Relaxed structures: Pn-3m Cu2O(110) on F-43m GaSb(110)

1 cell of Cu2O(110) on 1 of GaSb(110), with [001] along [1-10]; the film is strained by +1.9% and +1.9% in the plane and −3.3% along its normal. The learned potential PET-MAD placed the film on the substrate, for up to three pairs of terminations. DFT then relaxed up to 6 Å on each side of the interface, with the rest of the substrate held and the rest of the film rigid, and the same atoms of each slab alone.

The interface (32 Cu, 11 Ga, 16 O and 11 Sb atoms), relaxed in r2SCAN+rVV10:
70
Lattice="4.3202 0 0 0 6.1097 0 0 0 60.48" pbc="T T F"
Sb 2.155 1.736 7.685
Ga 4.313 0.458 8.465
Ga 2.165 3.026 10.023
Sb 0.003 4.568 10.151
Ga 0.003 0.015 12.294
Sb 2.163 1.552 12.258
Ga 2.16 3.055 14.439
Sb 0 4.582 14.439
Ga 0 0 16.599
Sb 2.16 1.527 16.599
Ga 2.16 3.055 18.76
Sb 0 4.582 18.76
Ga 0 0 20.92
Sb 2.16 1.527 20.92
Ga 2.16 3.055 23.08
Sb 0 4.582 23.08
Sb 2.179 1.486 25.188
Ga 0.02 6.076 25.293
Ga 2.164 3.023 27.293
Sb 0.002 4.532 27.489
Sb 2.24 1.58 29.477
Ga 0.208 6.016 29.719
Cu 0.177 2.241 30.92
O 0.856 5.383 31.476
Cu 1.919 3.88 31.954
Cu 1.938 0.825 32.185
O 3.081 2.425 32.306
Cu 4.21 5.391 33.054
Cu 0.077 2.393 33.555
O 3.391 5.393 34.711
Cu 2.348 0.795 34.805
Cu 2.363 3.868 34.823
O 1.344 2.334 34.885
Cu 0.111 2.337 36.233
Cu 0.112 5.392 36.232
Cu 2.274 0.807 37.683
O 3.303 2.337 37.682
Cu 2.272 3.867 37.682
O 1.239 5.392 37.682
Cu 0.112 2.337 39.131
Cu 0.111 5.392 39.132
Cu 2.272 0.812 40.581
O 1.239 2.337 40.582
Cu 2.274 3.861 40.582
O 3.303 5.392 40.581
Cu 0.111 2.337 42.031
Cu 0.112 5.392 42.03
Cu 2.274 0.807 43.481
O 3.303 2.337 43.481
Cu 2.272 3.867 43.48
O 1.239 5.392 43.481
Cu 0.112 2.337 44.929
Cu 0.111 5.392 44.93
Cu 2.272 0.812 46.379
O 1.239 2.337 46.38
Cu 2.274 3.861 46.38
O 3.303 5.392 46.38
Cu 0.111 2.337 47.83
Cu 0.112 5.392 47.829
O 1.281 5.396 49.224
Cu 2.349 0.795 49.261
O 3.368 2.341 49.317
Cu 2.345 3.884 49.258
Cu 4.285 5.39 50.533
Cu 0.21 2.34 50.768
Cu 2.448 0.885 52.055
Cu 2.447 3.796 52.059
O 1.384 2.34 52.159
O 3.373 5.394 52.184
Cu 0.847 5.396 52.801

The strained slab of Pn-3m Cu2O(110) alone (32 Cu and 16 O atoms), relaxed in r2SCAN+rVV10:
48
Lattice="4.3202 0 0 0 6.1097 0 0 0 34.56" pbc="T T F"
Cu 0.877 2.319 6.524
O 3.402 2.322 7.086
Cu 2.489 0.729 7.248
Cu 2.487 3.914 7.248
O 1.436 5.377 7.157
Cu 0.294 5.381 8.578
Cu 4.287 2.328 8.773
O 3.407 5.385 9.992
Cu 2.37 0.812 10.05
O 1.306 2.33 10.069
Cu 2.371 3.848 10.05
Cu 0.151 2.331 11.482
Cu 0.152 5.386 11.481
Cu 2.314 0.8 12.932
O 3.343 2.331 12.932
Cu 2.313 3.861 12.931
O 1.279 5.386 12.932
Cu 0.152 2.331 14.38
Cu 0.151 5.386 14.382
Cu 2.313 0.806 15.831
O 1.279 2.331 15.831
Cu 2.314 3.855 15.832
O 3.343 5.386 15.831
Cu 0.151 2.331 17.281
Cu 0.152 5.386 17.28
Cu 2.314 0.8 18.731
O 3.343 2.331 18.73
Cu 2.313 3.861 18.73
O 1.279 5.386 18.73
Cu 0.152 2.331 20.179
Cu 0.151 5.386 20.18
Cu 2.313 0.806 21.629
O 1.279 2.331 21.629
Cu 2.314 3.855 21.63
O 3.343 5.386 21.629
Cu 0.151 2.331 23.079
Cu 0.152 5.386 23.078
Cu 2.389 0.789 24.511
Cu 2.386 3.878 24.507
O 1.322 5.39 24.474
O 3.408 2.335 24.566
Cu 0.005 5.383 25.783
Cu 0.25 2.334 26.017
Cu 2.489 0.878 27.305
Cu 2.487 3.79 27.308
O 1.424 2.334 27.408
O 3.413 5.388 27.433
Cu 0.887 5.39 28.05
